Relaxed structures from a DFT study of N on C's site at the C core of the basal 90° Shockley partial in SiC (P63mc)

They can include metastable forms and reference structures, such as a clean host or a free molecule. Learned potentials proposed many of the starting structures, and made any amorphous part.

The defect in the dipole's cell (C447NSi448, charge +1), relaxed in r2SCAN:
896
Lattice="19.5527 -20.1928 -1.5565 17.7566 20.1928 1.5522 0 0 12.3107" pbc="T T T"
C 8.88 -5.48 -0.05
C 17.581 -17.965 -0.015
Si 19.37 -17.341 -0.01
C 19.456 -15.449 -0.012
Si 15.94 -14.794 -0.012
Si 21.243 -14.823 -0.013
C 15.97 -12.904 -0.011
C 21.284 -12.922 -0.014
Si 14.206 -12.275 -0.011
Si 19.513 -12.287 -0.013
Si 24.853 -12.309 -0.021
C 14.204 -10.4 -0.012
C 19.521 -10.395 -0.012
C 24.866 -10.399 -0.015
Si 12.43 -9.791 -0.013
Si 17.743 -9.765 -0.011
Si 23.084 -9.755 -0.013
Si 28.433 -9.76 -0.016
C 12.411 -7.915 -0.017
C 17.72 -7.872 -0.01
C 23.076 -7.845 -0.01
C 28.442 -7.831 -0.009
Si 8.879 -7.351 -0.029
Si 14.173 -7.284 -0.011
Si 19.49 -7.24 -0.009
Si 24.858 -7.197 -0.009
Si 30.235 -7.205 -0.017
C 14.129 -5.405 -0.007
C 19.435 -5.35 -0.007
C 24.829 -5.285 -0.003
C 30.261 -5.288 -0.021
Si 10.648 -4.891 -0.013
Si 5.403 -4.82 -0.027
Si 15.876 -4.748 -0.006
Si 21.201 -4.706 -0.009
Si 32.082 -4.688 -0.012
Si 26.619 -4.617 0.031
C 10.631 -3.056 0.01
C 5.513 -2.933 -0.012
C 15.771 -2.857 0.002
C 21.084 -2.81 -0.011
C 32.165 -2.783 -0.017
Si 13.991 -2.252 0.005
Si 3.794 -2.239 0.014
Si 19.265 -2.197 -0.005
Si 24.641 -2.115 0.012
Si 30.376 -2.106 -0.029
C 13.783 -0.366 0.028
C 19.054 -0.312 -0.003
C 36.015 -0.303 -0.007
C 26.564 -2.683 0.091
C 4.061 -0.35 0.07
Si 5.929 0.247 0.109
Si 11.995 0.233 0.072
Si 27.17 0.539 0.371
Si 9.412 0.211 1.204
N 8.054 -3.047 1.39
Si 25.078 0.536 1.404
C 8.967 2.088 1.414
C 20.233 -17.981 1.531
C 22.121 -15.467 1.527
C 16.807 -15.432 1.526
Si 23.92 -14.851 1.519
Si 18.585 -14.808 1.526
C 13.326 -12.88 1.528
C 18.624 -12.912 1.526
C 23.955 -12.941 1.52
Si 16.857 -12.281 1.526
Si 22.179 -12.295 1.524
C 11.548 -10.407 1.527
C 16.86 -10.397 1.527
C 22.191 -10.395 1.526
C 27.54 -10.409 1.522
Si 9.772 -9.808 1.525
Si 15.085 -9.777 1.528
Si 20.409 -9.762 1.528
Si 25.761 -9.754 1.524
C 9.763 -7.937 1.513
C 15.063 -7.892 1.527
C 20.391 -7.862 1.53
C 25.762 -7.832 1.529
Si 11.533 -7.329 1.527
Si 16.825 -7.257 1.529
Si 22.168 -7.225 1.529
Si 27.549 -7.187 1.534
C 11.509 -5.464 1.531
C 6.26 -5.441 1.517
C 16.771 -5.371 1.532
C 22.118 -5.33 1.531
C 27.557 -5.267 1.547
Si 8.022 -4.9 1.468
Si 13.246 -4.788 1.531
Si 18.527 -4.726 1.532
Si 23.892 -4.675 1.534
Si 29.385 -4.655 1.532
C 2.895 -2.873 1.54
C 13.165 -2.896 1.542
C 18.41 -2.832 1.534
C 23.774 -2.78 1.536
C 29.456 -2.758 1.533
Si 6.355 -2.363 1.529
Si 11.405 -2.301 1.529
Si 16.611 -2.216 1.542
Si 21.938 -2.174 1.533
Si 33.118 -2.172 1.527
C 1.349 -0.318 1.549
C 21.691 -0.292 1.531
C 33.363 -0.28 1.5
Si 19.893 0.329 1.54
Si 35.163 0.337 1.523
Si 29.927 0.396 1.524
C 3.355 2.192 1.548
C 14.382 2.178 1.549
C 19.724 2.221 1.542
Si 5.181 2.796 1.54
Si 10.756 2.76 1.515
Si 16.155 2.823 1.545
Si 21.469 2.865 1.54
Si 31.858 2.895 1.544
C 5.25 4.694 1.533
C 10.688 4.658 1.529
C 16.067 4.712 1.542
C 21.396 4.75 1.545
C 31.921 4.782 1.543
Si 7.057 5.308 1.506
Si 12.471 5.317 1.539
Si 17.838 5.355 1.543
Si 28.426 5.459 1.548
C 7.078 7.228 1.525
C 12.444 7.226 1.54
C 17.797 7.251 1.543
C 23.118 7.284 1.548
C 28.425 7.325 1.543
Si 10.655 7.855 1.537
Si 16.013 7.87 1.543
Si 21.341 7.886 1.545
Si 26.651 7.916 1.549
C 10.658 9.772 1.541
C 16.007 9.765 1.544
C 21.328 9.767 1.543
C 26.643 9.78 1.54
Si 14.229 10.402 1.543
Si 19.556 10.394 1.543
Si 24.866 10.382 1.541
C 14.252 12.309 1.546
C 19.572 12.287 1.545
C 24.865 12.255 1.536
Si 16.039 12.929 1.546
Si 21.344 12.895 1.541
C 16.097 14.824 1.549
C 21.39 14.78 1.544
Si 17.891 15.449 1.549
Si 27.662 -2.091 1.607
C 11.156 -0.418 1.594
C 16.39 -0.331 1.558
Si 3.152 0.303 1.565
Si 14.573 0.287 1.583
C 30.084 2.29 1.558
C 24.911 2.388 1.552
Si 26.662 2.992 1.602
C 26.665 4.849 1.574
Si 23.146 5.404 1.551
C 18.009 17.346 1.555
Si 16.258 17.995 1.551
C 6.758 -0.552 1.746
C 28.156 -0.237 1.737
C 8.284 -0.569 2.45
Si 8.813 -2.358 2.92
Si 8.88 -7.343 3.045
C 8.874 -5.464 3.018
C 10.559 -2.942 3.041
Si 24.682 -2.118 3.044
C 24.409 -0.236 3.001
C 30.821 -0.247 3.014
Si 22.554 0.36 3.049
Si 7.942 2.721 2.969
C 7.955 4.639 3.024
C 17.576 -17.964 3.065
Si 19.367 -17.34 3.068
C 19.454 -15.448 3.066
Si 15.95 -14.781 3.066
Si 21.241 -14.822 3.064
C 15.977 -12.896 3.067
C 21.283 -12.921 3.063
Si 14.209 -12.277 3.068
Si 19.511 -12.287 3.065
Si 24.856 -12.311 3.056
C 14.206 -10.403 3.067
C 19.52 -10.396 3.067
C 24.867 -10.4 3.063
Si 12.433 -9.796 3.066
Si 17.742 -9.767 3.067
Si 23.085 -9.756 3.065
Si 28.433 -9.759 3.064
C 12.418 -7.925 3.061
C 17.719 -7.874 3.068
C 23.076 -7.845 3.068
C 28.442 -7.831 3.073
Si 14.175 -7.285 3.064
Si 19.489 -7.241 3.069
Si 24.859 -7.199 3.068
Si 30.235 -7.205 3.075
C 14.132 -5.406 3.066
C 19.433 -5.352 3.071
C 24.832 -5.288 3.069
C 30.263 -5.288 3.084
Si 5.402 -4.826 3.073
Si 10.625 -4.838 3.05
Si 15.875 -4.747 3.072
Si 21.199 -4.707 3.07
Si 32.088 -4.696 3.074
Si 26.622 -4.619 3.075
C 5.511 -2.948 3.069
C 15.768 -2.853 3.078
C 21.078 -2.815 3.071
C 32.185 -2.801 3.078
C 26.572 -2.687 3.078
Si 3.785 -2.249 3.077
Si 13.981 -2.246 3.086
Si 19.263 -2.199 3.075
Si 30.413 -2.11 3.07
C 3.979 -0.355 3.105
C 13.698 -0.366 3.14
C 19.044 -0.315 3.073
C 36.004 -0.302 3.074
Si 5.768 0.234 3.139
Si 0.505 0.322 3.092
Si 17.247 0.312 3.086
Si 32.564 0.362 3.052
C 6.073 2.12 3.058
C 11.664 2.12 3.085
C 17.07 2.205 3.082
C 22.354 2.248 3.081
C 32.712 2.256 3.076
C 27.527 2.379 3.149
Si 2.487 2.831 3.09
Si 13.457 2.785 3.089
Si 18.826 2.844 3.079
Si 24.071 2.93 3.101
Si 34.486 2.872 3.076
Si 29.277 3 3.093
C 13.377 4.681 3.08
C 18.74 4.731 3.081
C 24.03 4.803 3.101
C 29.3 4.853 3.083
Si 9.76 5.28 3.064
Si 15.158 5.336 3.082
Si 20.5 5.374 3.083
Si 25.782 5.446 3.108
Si 31.07 5.437 3.082
C 9.758 7.207 3.074
C 15.122 7.239 3.082
C 20.462 7.263 3.083
C 25.769 7.314 3.092
Si 7.979 7.864 3.068
Si 13.333 7.861 3.081
Si 18.682 7.877 3.082
Si 23.993 7.903 3.086
Si 29.31 7.919 3.083
C 13.332 9.767 3.082
C 18.671 9.765 3.082
C 23.983 9.773 3.08
Si 11.553 10.42 3.081
Si 16.897 10.399 3.082
Si 22.211 10.389 3.081
C 11.569 12.344 3.085
C 16.919 12.297 3.084
C 22.218 12.275 3.081
Si 18.698 12.916 3.084
Si 23.99 12.864 3.075
Si 13.366 12.952 3.084
C 18.755 14.807 3.087
C 13.413 14.852 3.085
Si 20.536 15.424 3.085
Si 15.222 15.467 3.087
C 15.331 17.366 3.088
Si 18.912 17.979 3.094
Si 11.826 0.225 3.188
Si 27.876 0.566 3.443
Si 8.343 0.21 4.296
C 8.053 -3.012 4.487
Si 29.971 0.542 4.472
C 8.797 2.073 4.495
C 20.233 -17.979 4.605
Si 22.037 -17.359 4.608
C 22.121 -15.466 4.601
C 16.805 -15.434 4.605
Si 23.92 -14.85 4.593
Si 18.584 -14.809 4.606
C 13.322 -12.887 4.607
C 18.624 -12.913 4.605
C 23.955 -12.94 4.595
Si 16.857 -12.281 4.606
Si 22.179 -12.295 4.601
C 11.549 -10.407 4.604
C 16.86 -10.397 4.607
C 22.191 -10.395 4.604
C 27.539 -10.41 4.599
Si 9.773 -9.808 4.599
Si 15.085 -9.775 4.606
Si 20.41 -9.761 4.605
Si 25.761 -9.753 4.602
C 9.763 -7.939 4.583
C 15.061 -7.89 4.606
C 20.393 -7.86 4.607
C 25.761 -7.83 4.607
Si 11.529 -7.325 4.591
Si 16.825 -7.256 4.607
Si 22.17 -7.222 4.607
Si 27.544 -7.178 4.613
C 6.256 -5.465 4.599
C 11.504 -5.457 4.583
C 16.77 -5.371 4.61
C 22.125 -5.325 4.609
C 27.535 -5.243 4.625
Si 8.015 -4.874 4.565
Si 13.249 -4.799 4.604
Si 18.526 -4.726 4.61
Si 23.903 -4.668 4.607
Si 29.339 -4.603 4.609
C 2.899 -2.868 4.618
C 13.173 -2.918 4.609
C 18.408 -2.833 4.613
C 23.808 -2.765 4.599
C 29.338 -2.629 4.605
Si 11.411 -2.364 4.627
Si 6.373 -2.298 4.614
Si 16.611 -2.216 4.618
Si 21.949 -2.172 4.603
Si 33.129 -2.173 4.608
C 1.365 -0.319 4.638
C 16.404 -0.331 4.624
C 21.692 -0.292 4.58
C 33.363 -0.281 4.606
Si 14.597 0.288 4.641
Si 19.892 0.328 4.602
Si 35.16 0.338 4.616
Si 25.118 0.388 4.6
C 3.37 2.186 4.631
C 14.398 2.18 4.623
C 19.719 2.221 4.617
C 24.958 2.287 4.633
C 30.142 2.392 4.622
Si 10.687 2.686 4.597
Si 5.202 2.779 4.623
Si 16.163 2.825 4.621
Si 21.462 2.865 4.617
Si 31.892 2.938 4.617
C 10.655 4.617 4.609
C 5.258 4.682 4.611
C 16.072 4.714 4.619
C 21.393 4.752 4.621
C 26.662 4.836 4.649
C 31.941 4.81 4.619
Si 7.064 5.294 4.586
Si 12.453 5.296 4.616
Si 17.841 5.357 4.62
Si 23.14 5.417 4.627
Si 28.426 5.449 4.632
C 7.081 7.22 4.603
C 12.436 7.215 4.617
C 17.799 7.252 4.621
C 23.114 7.292 4.625
C 28.426 7.318 4.624
Si 10.653 7.855 4.614
Si 16.014 7.87 4.62
Si 21.338 7.889 4.622
Si 26.651 7.914 4.627
C 10.658 9.772 4.618
C 16.007 9.765 4.621
C 21.327 9.768 4.62
C 26.643 9.778 4.617
Si 14.229 10.405 4.62
Si 19.555 10.395 4.621
Si 24.868 10.383 4.618
C 14.251 12.312 4.622
C 19.571 12.286 4.622
C 24.866 12.259 4.613
Si 16.039 12.93 4.623
Si 21.343 12.894 4.622
C 16.097 14.825 4.625
C 21.388 14.777 4.622
Si 17.891 15.45 4.626
C 18.008 17.349 4.631
Si 16.254 17.995 4.629
Si 27.38 -2.063 4.674
C 6.598 -0.407 4.68
Si 3.181 0.297 4.664
Si 26.669 2.974 4.676
C 11.023 -0.537 4.835
C 26.894 -0.23 4.799
C 9.482 -0.56 5.512
Si 8.975 -2.387 5.972
C 17.581 -17.965 6.141
Si 19.371 -17.342 6.145
C 19.456 -15.449 6.144
Si 15.94 -14.794 6.144
Si 21.244 -14.824 6.142
C 15.97 -12.904 6.144
C 21.285 -12.922 6.141
Si 14.206 -12.275 6.144
Si 19.513 -12.288 6.143
Si 24.854 -12.31 6.134
C 14.204 -10.4 6.144
C 19.521 -10.395 6.144
C 24.866 -10.399 6.14
Si 12.429 -9.791 6.143
Si 17.743 -9.765 6.145
Si 23.084 -9.755 6.143
Si 28.433 -9.76 6.139
C 12.41 -7.915 6.138
C 17.72 -7.872 6.146
C 23.076 -7.845 6.146
C 28.442 -7.831 6.146
Si 8.881 -7.356 6.123
Si 14.171 -7.283 6.145
Si 19.49 -7.24 6.146
Si 24.858 -7.197 6.147
Si 30.235 -7.205 6.138
C 8.888 -5.504 6.094
C 14.127 -5.405 6.148
C 19.435 -5.35 6.148
C 30.261 -5.288 6.134
Si 10.644 -4.89 6.139
Si 5.404 -4.816 6.137
Si 15.874 -4.748 6.15
Si 21.201 -4.706 6.147
Si 32.082 -4.688 6.144
C 10.649 -3.058 6.146
C 5.492 -2.928 6.136
C 21.084 -2.81 6.145
C 32.166 -2.783 6.139
Si 30.376 -2.106 6.126
C 24.233 -0.26 6.104
C 36.015 -0.304 6.148
C 30.644 -0.215 6.079
Si 22.489 0.351 6.13
Si 32.498 0.372 6.124
C 11.688 2.119 6.141
Si 7.953 2.722 6.087
C 7.959 4.641 6.122
Si 9.76 5.283 6.143
Si 7.979 7.864 6.145
C 24.829 -5.285 6.152
Si 26.619 -4.617 6.186
C 15.768 -2.857 6.156
C 26.564 -2.683 6.247
Si 13.986 -2.254 6.159
Si 3.789 -2.238 6.165
Si 19.264 -2.197 6.151
Si 24.641 -2.115 6.168
C 13.782 -0.367 6.182
C 4.059 -0.347 6.223
C 19.054 -0.312 6.153
Si 11.992 0.229 6.226
Si 0.501 0.323 6.165
Si 17.241 0.311 6.167
C 6.101 2.137 6.179
C 17.067 2.203 6.163
C 22.345 2.247 6.152
C 32.7 2.258 6.155
C 27.515 2.356 6.227
Si 13.467 2.795 6.153
Si 18.825 2.841 6.159
Si 24.065 2.935 6.155
Si 29.268 2.948 6.176
Si 34.482 2.868 6.157
C 13.382 4.687 6.155
C 18.74 4.729 6.16
C 24.027 4.805 6.159
C 29.293 4.822 6.169
Si 15.161 5.339 6.156
Si 20.5 5.372 6.161
Si 25.782 5.443 6.181
Si 31.064 5.426 6.16
C 9.759 7.209 6.151
C 15.123 7.24 6.158
C 20.463 7.262 6.161
C 25.769 7.312 6.168
Si 13.334 7.86 6.155
Si 18.682 7.877 6.16
Si 23.993 7.902 6.163
Si 29.31 7.92 6.16
C 13.334 9.765 6.158
C 18.671 9.765 6.16
C 23.983 9.772 6.158
Si 11.555 10.415 6.158
Si 16.897 10.398 6.16
Si 22.209 10.387 6.159
C 11.575 12.332 6.162
C 16.918 12.298 6.162
C 22.216 12.269 6.158
Si 13.369 12.949 6.164
Si 18.698 12.917 6.162
Si 23.988 12.86 6.156
C 13.419 14.848 6.167
C 18.754 14.808 6.164
Si 20.537 15.427 6.165
Si 15.225 15.466 6.166
C 15.338 17.364 6.168
Si 18.915 17.98 6.172
Si 5.932 0.245 6.273
Si 27.17 0.539 6.526
Si 9.406 0.207 7.358
C 8.069 -3.03 7.521
Si 8.025 -4.88 7.614
Si 25.078 0.536 7.559
C 8.968 2.093 7.565
C 20.234 -17.981 7.687
C 22.121 -15.467 7.683
C 16.807 -15.432 7.682
Si 23.92 -14.851 7.675
Si 18.585 -14.808 7.681
C 13.326 -12.881 7.684
C 18.624 -12.912 7.681
C 23.955 -12.94 7.675
Si 16.857 -12.281 7.682
Si 22.179 -12.295 7.68
C 11.548 -10.408 7.683
C 16.86 -10.397 7.682
C 22.191 -10.395 7.682
C 27.54 -10.409 7.677
Si 9.773 -9.808 7.681
Si 15.085 -9.776 7.683
Si 20.409 -9.761 7.683
Si 25.761 -9.754 7.679
C 9.763 -7.94 7.669
C 15.061 -7.892 7.682
C 20.391 -7.862 7.685
C 25.762 -7.832 7.684
Si 11.529 -7.326 7.683
Si 16.824 -7.256 7.685
Si 22.168 -7.225 7.685
Si 27.549 -7.187 7.689
C 6.255 -5.457 7.672
C 11.506 -5.463 7.687
C 16.769 -5.37 7.688
C 22.118 -5.33 7.687
C 27.557 -5.267 7.702
Si 13.241 -4.787 7.686
Si 18.526 -4.726 7.688
Si 23.892 -4.675 7.689
Si 29.385 -4.655 7.688
C 2.892 -2.873 7.696
C 13.162 -2.896 7.698
C 18.408 -2.832 7.69
C 23.774 -2.78 7.691
C 29.456 -2.757 7.688
Si 6.371 -2.357 7.681
Si 11.395 -2.31 7.683
Si 16.607 -2.216 7.697
Si 21.938 -2.174 7.688
Si 33.119 -2.172 7.682
C 11.152 -0.423 7.747
C 1.348 -0.318 7.704
C 16.389 -0.331 7.714
C 21.691 -0.292 7.686
C 33.363 -0.28 7.655
Si 3.152 0.303 7.719
Si 14.57 0.285 7.738
Si 19.893 0.329 7.696
Si 35.163 0.337 7.678
Si 29.927 0.396 7.679
C 3.355 2.193 7.703
C 14.381 2.177 7.705
C 19.724 2.221 7.697
C 30.084 2.29 7.714
C 24.911 2.388 7.707
Si 5.182 2.798 7.695
Si 10.753 2.759 7.669
Si 16.154 2.822 7.701
Si 21.469 2.865 7.695
Si 31.858 2.895 7.699
C 5.25 4.696 7.688
C 10.688 4.659 7.685
C 16.067 4.712 7.697
C 21.395 4.75 7.7
C 26.665 4.849 7.729
C 31.922 4.781 7.698
Si 7.057 5.308 7.661
Si 12.47 5.317 7.694
Si 17.838 5.355 7.698
Si 23.146 5.404 7.707
Si 28.426 5.459 7.704
C 7.079 7.228 7.68
C 12.444 7.226 7.695
C 17.797 7.25 7.698
C 23.118 7.284 7.703
C 28.426 7.325 7.699
Si 10.655 7.855 7.692
Si 16.013 7.87 7.698
Si 21.341 7.886 7.7
Si 26.651 7.916 7.704
C 10.658 9.772 7.696
C 16.007 9.764 7.699
C 21.328 9.765 7.698
C 26.644 9.78 7.694
Si 14.229 10.402 7.699
Si 19.556 10.394 7.699
Si 24.866 10.381 7.696
C 14.252 12.309 7.701
C 19.571 12.286 7.7
C 24.865 12.251 7.692
Si 16.039 12.929 7.701
Si 21.344 12.895 7.698
C 16.097 14.824 7.704
C 21.389 14.779 7.699
Si 17.891 15.449 7.704
C 18.01 17.346 7.709
Si 16.258 17.995 7.706
Si 27.662 -2.091 7.763
Si 26.662 2.992 7.758
C 6.746 -0.524 7.91
C 28.156 -0.237 7.893
C 8.277 -0.528 8.627
Si 8.809 -2.352 9.061
Si 7.942 2.723 9.124
C 17.576 -17.964 9.22
Si 19.367 -17.34 9.223
C 19.454 -15.448 9.221
Si 15.95 -14.781 9.222
Si 21.241 -14.822 9.22
C 15.977 -12.896 9.222
C 21.283 -12.921 9.219
Si 14.209 -12.277 9.224
Si 19.511 -12.287 9.221
Si 24.856 -12.311 9.212
C 14.206 -10.402 9.223
C 19.52 -10.396 9.222
C 24.867 -10.4 9.218
Si 12.432 -9.795 9.221
Si 17.742 -9.767 9.222
Si 23.085 -9.756 9.22
Si 28.433 -9.759 9.219
C 12.416 -7.924 9.218
C 17.719 -7.873 9.223
C 23.076 -7.845 9.223
C 28.442 -7.83 9.229
Si 8.879 -7.341 9.202
Si 14.173 -7.284 9.22
Si 19.489 -7.241 9.224
Si 24.859 -7.199 9.223
Si 30.235 -7.205 9.231
C 8.875 -5.476 9.18
C 14.129 -5.405 9.222
C 19.433 -5.352 9.226
C 24.832 -5.288 9.224
C 30.263 -5.288 9.239
Si 5.404 -4.822 9.218
Si 10.617 -4.832 9.206
Si 15.873 -4.746 9.227
Si 21.199 -4.707 9.226
Si 32.088 -4.696 9.229
Si 26.622 -4.619 9.231
C 5.498 -2.942 9.228
C 10.57 -2.936 9.216
C 15.764 -2.853 9.235
C 21.078 -2.815 9.226
C 32.185 -2.801 9.233
C 26.572 -2.687 9.234
Si 3.784 -2.247 9.234
Si 13.976 -2.248 9.243
Si 19.262 -2.199 9.229
Si 24.682 -2.118 9.2
Si 30.414 -2.11 9.225
C 19.044 -0.315 9.228
C 36.005 -0.302 9.23
C 24.409 -0.236 9.156
C 30.821 -0.247 9.17
Si 0.505 0.321 9.247
Si 17.247 0.312 9.241
Si 22.554 0.361 9.205
Si 32.565 0.362 9.207
C 6.07 2.13 9.219
C 11.661 2.119 9.241
C 17.069 2.204 9.237
C 22.354 2.248 9.237
C 32.712 2.256 9.231
Si 2.487 2.831 9.245
Si 13.455 2.784 9.244
Si 18.825 2.844 9.234
Si 34.486 2.872 9.231
Si 29.277 3 9.248
C 7.955 4.641 9.179
C 13.377 4.681 9.235
C 18.74 4.73 9.236
C 29.3 4.853 9.238
Si 9.76 5.281 9.219
Si 15.158 5.336 9.237
Si 20.5 5.373 9.238
Si 31.071 5.437 9.237
C 9.759 7.207 9.229
C 15.122 7.239 9.237
C 20.462 7.263 9.238
C 25.77 7.314 9.247
Si 7.979 7.864 9.223
Si 13.333 7.861 9.236
Si 18.682 7.877 9.237
Si 23.993 7.903 9.242
Si 29.311 7.919 9.238
C 13.332 9.767 9.238
C 18.671 9.765 9.237
C 23.983 9.771 9.236
Si 11.553 10.42 9.236
Si 16.897 10.398 9.238
Si 22.209 10.388 9.237
C 11.569 12.344 9.24
C 16.918 12.297 9.239
C 22.216 12.27 9.236
Si 18.698 12.916 9.239
Si 23.987 12.864 9.23
Si 13.366 12.952 9.239
C 18.754 14.807 9.242
C 13.413 14.852 9.24
Si 20.536 15.425 9.24
Si 15.222 15.467 9.242
C 15.332 17.366 9.243
Si 18.912 17.979 9.249
C 3.974 -0.351 9.262
C 13.694 -0.367 9.297
Si 5.762 0.245 9.293
Si 11.821 0.222 9.339
C 27.527 2.379 9.304
Si 24.071 2.93 9.257
C 24.03 4.803 9.256
Si 25.783 5.446 9.263
Si 27.876 0.566 9.599
Si 8.334 0.222 10.444
Si 29.971 0.541 10.628
C 9.762 -7.935 10.745
Si 11.529 -7.323 10.748
C 11.502 -5.454 10.743
Si 8.012 -4.873 10.71
C 8.05 -3.007 10.673
C 21.692 -0.292 10.735
C 8.796 2.08 10.656
Si 7.064 5.295 10.741
C 20.232 -17.979 10.761
Si 22.037 -17.359 10.763
C 22.12 -15.465 10.757
C 16.805 -15.434 10.761
Si 18.584 -14.809 10.761
Si 23.919 -14.849 10.75
C 13.322 -12.887 10.762
C 18.623 -12.913 10.76
C 23.954 -12.94 10.751
Si 16.857 -12.281 10.762
Si 22.179 -12.295 10.756
C 11.548 -10.406 10.76
C 16.86 -10.397 10.762
C 22.191 -10.395 10.759
C 27.539 -10.41 10.754
Si 9.772 -9.806 10.757
Si 15.085 -9.775 10.761
Si 20.41 -9.76 10.761
Si 25.761 -9.753 10.758
C 15.061 -7.89 10.761
C 20.393 -7.86 10.762
C 25.761 -7.83 10.763
Si 16.825 -7.256 10.762
Si 22.17 -7.222 10.762
Si 27.544 -7.178 10.768
C 6.255 -5.464 10.752
C 16.77 -5.37 10.765
C 22.125 -5.325 10.764
C 27.535 -5.243 10.781
Si 13.248 -4.799 10.762
Si 18.526 -4.726 10.766
Si 23.903 -4.668 10.762
Si 29.339 -4.603 10.764
C 2.901 -2.867 10.779
C 13.172 -2.918 10.776
C 18.408 -2.833 10.769
C 23.808 -2.765 10.754
C 29.338 -2.629 10.76
Si 11.411 -2.363 10.784
Si 6.369 -2.291 10.756
Si 16.611 -2.216 10.773
Si 21.949 -2.172 10.758
Si 33.129 -2.173 10.764
Si 27.38 -2.063 10.829
C 6.592 -0.402 10.835
C 1.364 -0.318 10.795
C 16.403 -0.331 10.779
C 33.363 -0.281 10.762
Si 3.179 0.298 10.818
Si 14.596 0.288 10.796
Si 19.892 0.328 10.757
Si 35.161 0.338 10.772
Si 25.118 0.388 10.755
C 3.37 2.186 10.788
C 14.397 2.18 10.778
C 19.719 2.221 10.772
C 24.958 2.287 10.788
C 30.142 2.392 10.777
Si 10.686 2.688 10.752
Si 5.201 2.783 10.779
Si 16.163 2.825 10.776
Si 21.462 2.865 10.773
Si 31.892 2.938 10.773
Si 26.669 2.974 10.831
C 10.655 4.619 10.764
C 5.258 4.685 10.769
C 16.072 4.714 10.775
C 21.393 4.752 10.776
C 26.662 4.836 10.805
C 31.941 4.811 10.774
Si 12.454 5.297 10.771
Si 17.841 5.357 10.775
Si 23.14 5.417 10.783
Si 28.426 5.449 10.787
C 7.081 7.221 10.758
C 12.436 7.215 10.773
C 17.799 7.252 10.776
C 23.114 7.292 10.78
C 28.426 7.318 10.779
Si 10.653 7.856 10.769
Si 16.014 7.87 10.775
Si 21.338 7.889 10.777
Si 26.652 7.915 10.783
C 10.658 9.773 10.773
C 16.007 9.765 10.776
C 21.326 9.767 10.776
C 26.643 9.779 10.774
Si 14.229 10.405 10.776
Si 19.555 10.395 10.776
Si 24.867 10.383 10.773
C 14.251 12.312 10.778
C 19.57 12.286 10.778
C 24.866 12.255 10.768
Si 16.04 12.93 10.778
Si 21.343 12.894 10.775
C 16.097 14.825 10.781
C 21.388 14.777 10.777
Si 17.891 15.45 10.781
C 18.009 17.349 10.788
Si 16.255 17.995 10.785
C 11.019 -0.537 10.999
C 26.894 -0.23 10.954
C 9.473 -0.547 11.676
Si 8.986 -2.374 12.101
C 30.644 -0.215 12.234
Si 7.953 2.724 12.244
C 24.233 -0.26 12.259
Si 0.5 0.323 12.321
Si 17.242 0.312 12.321
Si 22.489 0.351 12.285
Si 32.498 0.372 12.279
C 6.101 2.136 12.337
C 11.688 2.12 12.296
C 17.067 2.204 12.318
C 22.345 2.247 12.307
C 32.7 2.258 12.31
Si 13.468 2.797 12.308
Si 18.826 2.841 12.314
Si 24.065 2.935 12.31
Si 29.268 2.948 12.331
Si 34.482 2.869 12.313
C 7.959 4.642 12.28
C 13.382 4.688 12.31
C 18.74 4.729 12.315
C 24.027 4.805 12.315
C 29.293 4.822 12.324
Si 9.76 5.284 12.298
Si 15.161 5.339 12.312
Si 20.5 5.372 12.316
Si 25.782 5.443 12.337
Si 31.063 5.426 12.315
C 9.759 7.21 12.306
C 15.123 7.24 12.313
C 20.463 7.262 12.317
C 25.769 7.312 12.323
Si 7.979 7.864 12.301
Si 13.334 7.86 12.311
Si 18.682 7.877 12.316
Si 23.993 7.903 12.319
Si 29.31 7.921 12.316
C 13.334 9.765 12.313
C 18.672 9.765 12.316
C 23.983 9.772 12.314
Si 11.555 10.415 12.313
Si 16.897 10.399 12.315
Si 22.209 10.387 12.314
C 11.575 12.332 12.318
C 16.918 12.298 12.317
C 22.216 12.269 12.313
Si 13.369 12.949 12.319
Si 18.698 12.917 12.317
Si 23.987 12.86 12.306
C 13.419 14.848 12.322
C 18.755 14.809 12.32
Si 20.538 15.428 12.317
Si 15.225 15.466 12.321
C 15.338 17.364 12.324
Si 18.917 17.98 12.331
C 27.515 2.356 12.383
